Relaxed structures from a DFT study of N on O's site next to interstitial Li in SiO2 (P3221)

They can include metastable forms, forms that only their symmetry keeps from distorting, and reference structures, such as a clean host or a free molecule. Many lattices were held, and may come from another functional. Learned potentials proposed many of the starting structures, and made any amorphous part.

A supercell with the defect (1 Li, 1 N, 47 O and 24 Si atoms, charge +1, net moment 1 μB), relaxed in r2SCAN:
73
Lattice="0 -8.5203 -5.416 0 8.5203 -5.416 9.8384 0 -5.416" pbc="T T T"
O 8.105 0.625 -13.839
O 8.748 3.107 -13.256
O 6.301 -1.184 -13.239
Si 9.599 -4.265 -12.629
Si 7.217 0 -12.645
Si 9.692 4.261 -12.64
O 8.697 -3.117 -11.984
O 6.254 1.123 -11.997
O 8.747 5.407 -12.009
O 8.205 -0.575 -11.498
O 3.192 -0.627 -11.428
O 5.767 3.639 -11.445
Si 3.749 -2.012 -10.818
Si 8.7 -1.958 -10.843
Si 6.241 2.221 -10.816
Si 8.661 6.499 -10.824
O 7.684 -5.964 -10.2
O 5.215 -1.768 -10.194
O 7.713 2.42 -10.206
O 2.749 2.499 -10.233
O 7.715 -2.42 -9.656
O 0.276 1.754 -9.659
O 5.212 1.772 -9.661
O 2.765 -2.527 -9.628
O 7.686 5.971 -9.648
Si 8.65 -6.506 -9.023
Si 1.299 -2.243 -9.017
Si 6.249 -2.207 -9.038
Si 3.744 2.008 -9.039
Si 8.711 1.962 -9.027
Si 6.232 6.239 -9.002
O 5.789 -3.616 -8.383
O 3.21 0.623 -8.413
O 8.231 0.581 -8.358
O 5.665 4.86 -8.393
O 0.851 -3.632 -8.266
N 3.764 -5.337 -7.856
O 6.274 -1.104 -7.862
O 3.781 3.124 -7.874
O 8.707 3.124 -7.89
O 1.368 -1.142 -7.843
Si 4.905 -4.225 -7.202
Si 2.304 0.02 -7.222
Si 7.245 0.007 -7.209
Si 4.727 4.258 -7.221
Li 2.336 -4.181 -7.042
O 1.335 -7.401 -6.593
O 3.887 -3.102 -6.563
O 1.354 1.149 -6.58
O 6.326 1.186 -6.613
O 3.792 5.408 -6.581
O 0.794 -4.9 -6.101
O 3.261 -0.592 -6.064
O 8.134 -0.628 -6.017
O 5.651 3.65 -6.042
O 0.795 3.664 -6.048
Si 1.273 -6.312 -5.408
Si 3.803 -1.948 -5.393
Si 1.317 2.273 -5.422
Si 6.229 2.277 -5.429
O 0.348 -1.782 -4.831
O 5.258 -1.731 -4.761
O 2.803 2.472 -4.812
O 0.287 6.721 -4.758
O 2.778 -2.514 -4.28
O 5.253 1.712 -4.264
O 0.355 1.79 -4.214
Si 1.314 -2.276 -3.631
Si 3.788 1.947 -3.642
O 0.778 -3.657 -2.995
O 3.276 0.597 -2.931
O 1.376 -1.156 -2.471
Si 2.296 -0.024 -1.796

A supercell with the defect (1 Li, 1 N, 47 O and 24 Si atoms, charge +1, net moment 1 μB), relaxed in HSE06:
73
Lattice="0 -8.5203 -5.416 0 8.5203 -5.416 9.8384 0 -5.416" pbc="T T T"
O 8.109 0.639 -13.83
O 6.31 -1.174 -13.252
O 8.756 3.118 -13.267
Si 9.612 -4.263 -12.629
Si 7.225 -0.001 -12.646
Si 9.698 4.261 -12.639
O 8.711 -3.128 -11.972
O 6.264 1.111 -11.986
O 8.755 5.396 -11.998
O 8.211 -0.589 -11.511
O 5.771 3.625 -11.456
O 3.201 -0.636 -11.439
Si 3.746 -2.017 -10.818
Si 8.697 -1.964 -10.842
Si 6.238 2.215 -10.815
Si 8.657 6.492 -10.823
O 7.668 -5.959 -10.189
O 5.201 -1.769 -10.182
O 7.699 2.42 -10.192
O 2.737 2.498 -10.221
O 7.7 -2.421 -9.669
O 0.26 1.759 -9.676
O 5.198 1.774 -9.672
O 7.671 5.969 -9.659
O 2.752 -2.526 -9.64
Si 8.646 -6.498 -9.025
Si 1.297 -2.237 -9.017
Si 6.244 -2.2 -9.038
Si 3.741 2.014 -9.037
Si 8.708 1.969 -9.026
Si 6.226 6.244 -9.003
O 5.789 -3.6 -8.371
O 3.217 0.634 -8.402
O 5.665 4.872 -8.383
O 0.862 -3.621 -8.256
O 8.239 0.595 -8.344
N 3.769 -5.329 -7.864
O 1.377 -1.132 -7.854
O 6.284 -1.091 -7.874
O 3.787 3.134 -7.883
O 8.72 3.136 -7.9
Si 4.911 -4.224 -7.199
Si 2.311 0.018 -7.222
Si 7.254 0.008 -7.207
Si 4.731 4.258 -7.221
Li 2.343 -4.19 -7.054
O 1.349 -7.409 -6.585
O 1.363 1.138 -6.571
O 6.336 1.177 -6.601
O 3.798 5.399 -6.571
O 3.887 -3.118 -6.55
O 0.808 -4.91 -6.116
O 3.265 -0.608 -6.076
O 0.798 3.65 -6.059
O 5.652 3.638 -6.052
O 8.138 -0.641 -6.026
Si 1.272 -6.316 -5.41
Si 3.796 -1.958 -5.392
Si 1.313 2.265 -5.424
Si 6.225 2.273 -5.429
O 0.334 -1.779 -4.815
O 5.243 -1.734 -4.753
O 2.789 2.472 -4.802
O 0.271 6.718 -4.744
O 2.764 -2.513 -4.288
O 5.239 1.714 -4.274
O 0.342 1.789 -4.226
Si 1.31 -2.269 -3.628
Si 3.782 1.949 -3.647
O 0.782 -3.645 -2.983
O 3.279 0.608 -2.924
O 1.386 -1.148 -2.477
Si 2.306 -0.024 -1.796

A supercell with the defect (1 Li, 1 N, 47 O and 24 Si atoms, charge +1, net moment 1 μB), relaxed in PBEsol:
73
Lattice="0 -8.5203 -5.416 0 8.5203 -5.416 9.8384 0 -5.416" pbc="T T T"
O 8.099 0.604 -13.859
O 6.286 -1.201 -13.219
O 8.733 3.093 -13.236
Si 9.586 -4.263 -12.63
Si 7.209 -0.002 -12.645
Si 9.684 4.262 -12.639
O 8.677 -3.103 -11.997
O 6.234 1.132 -12.014
O 8.732 5.423 -12.028
O 8.207 -0.55 -11.483
O 3.189 -0.603 -11.408
O 5.764 3.657 -11.429
Si 3.752 -2.004 -10.818
Si 8.706 -1.948 -10.841
Si 6.245 2.225 -10.817
Si 8.664 6.508 -10.824
O 7.703 -5.95 -10.216
O 5.233 -1.759 -10.21
O 7.733 2.427 -10.226
O 2.766 2.509 -10.249
O 2.781 -2.535 -9.613
O 7.738 -2.422 -9.634
O 0.294 1.746 -9.642
O 5.23 1.762 -9.643
O 7.709 5.958 -9.629
Si 8.653 -6.512 -9.022
Si 1.3 -2.244 -9.019
Si 6.254 -2.211 -9.037
Si 3.748 2.003 -9.038
Si 8.712 1.956 -9.026
Si 6.237 6.228 -9.001
O 5.795 -3.639 -8.401
O 3.205 0.603 -8.43
O 8.228 0.557 -8.375
O 5.664 4.836 -8.41
O 0.843 -3.649 -8.286
O 3.764 3.111 -7.855
O 8.682 3.112 -7.873
N 3.749 -5.347 -7.846
O 1.352 -1.153 -7.822
O 6.252 -1.115 -7.843
Si 4.894 -4.232 -7.21
Si 2.298 0.02 -7.219
Si 7.235 0.009 -7.208
Si 4.719 4.259 -7.219
Li 2.33 -4.189 -7.063
O 1.316 -7.39 -6.61
O 3.873 -3.092 -6.582
O 1.341 1.163 -6.59
O 6.311 1.206 -6.635
O 3.776 5.425 -6.601
O 0.792 -4.881 -6.091
O 3.262 -0.572 -6.047
O 8.125 -0.605 -5.997
O 0.792 3.688 -6.028
O 5.645 3.674 -6.019
Si 1.276 -6.305 -5.409
Si 3.81 -1.946 -5.395
Si 1.32 2.283 -5.417
Si 6.232 2.285 -5.428
O 0.371 -1.774 -4.849
O 5.281 -1.725 -4.778
O 2.824 2.484 -4.824
O 0.305 6.74 -4.778
O 2.8 -2.527 -4.263
O 5.272 1.698 -4.25
O 0.375 1.786 -4.191
Si 1.321 -2.285 -3.631
Si 3.796 1.946 -3.636
O 0.777 -3.68 -3.012
O 3.275 0.576 -2.945
O 1.36 -1.171 -2.454
Si 2.288 -0.024 -1.794

A supercell with the defect (1 Li, 1 N, 47 O and 24 Si atoms, charge +1, net moment 1 μB), relaxed in RPBE:
73
Lattice="0 -8.5203 -5.416 0 8.5203 -5.416 9.8384 0 -5.416" pbc="T T T"
O 8.096 0.587 -13.868
O 6.274 -1.212 -13.203
O 8.719 3.084 -13.224
Si 9.571 -4.263 -12.63
Si 7.201 -0.002 -12.643
Si 9.677 4.262 -12.638
O 8.658 -3.093 -12.007
O 6.217 1.141 -12.026
O 8.719 5.435 -12.041
O 8.206 -0.532 -11.468
O 3.191 -0.587 -11.398
O 5.768 3.675 -11.415
Si 3.756 -1.998 -10.818
Si 8.709 -1.941 -10.84
Si 6.248 2.23 -10.817
Si 8.667 6.518 -10.826
O 2.778 2.515 -10.26
O 7.72 -5.945 -10.228
O 5.248 -1.751 -10.222
O 7.749 2.432 -10.242
O 2.792 -2.542 -9.603
O 7.754 -2.428 -9.62
O 0.31 1.731 -9.625
O 5.245 1.754 -9.631
O 7.725 5.953 -9.619
Si 8.656 -6.52 -9.02
Si 1.3 -2.246 -9.021
Si 6.258 -2.218 -9.037
Si 8.714 1.949 -9.027
Si 3.751 1.996 -9.037
Si 6.243 6.224 -9
O 5.799 -3.66 -8.417
O 8.225 0.539 -8.388
O 3.206 0.587 -8.438
O 5.665 4.82 -8.423
O 0.83 -3.662 -8.301
O 8.661 3.104 -7.864
N 3.746 -5.357 -7.837
O 1.338 -1.16 -7.811
O 6.236 -1.126 -7.831
O 3.752 3.103 -7.844
Si 4.898 -4.231 -7.209
Si 2.29 0.022 -7.217
Si 7.225 0.009 -7.21
Si 4.714 4.26 -7.221
Li 2.323 -4.186 -7.06
O 6.296 1.217 -6.651
O 1.302 -7.384 -6.62
O 3.873 -3.078 -6.595
O 1.326 1.174 -6.6
O 3.763 5.433 -6.612
O 0.778 -4.87 -6.075
O 3.26 -0.554 -6.033
O 8.123 -0.586 -5.986
O 0.789 3.705 -6.013
O 5.649 3.692 -6.01
Si 1.276 -6.303 -5.406
Si 3.816 -1.936 -5.393
Si 1.323 2.29 -5.415
Si 6.238 2.292 -5.431
O 0.386 -1.768 -4.86
O 5.295 -1.711 -4.784
O 2.837 2.495 -4.833
O 0.32 6.756 -4.794
O 2.815 -2.536 -4.253
O 5.288 1.691 -4.244
O 0.389 1.779 -4.177
Si 1.325 -2.293 -3.63
Si 3.801 1.937 -3.639
O 0.777 -3.699 -3.023
O 3.274 0.558 -2.959
O 1.345 -1.182 -2.441
Si 2.281 -0.026 -1.795
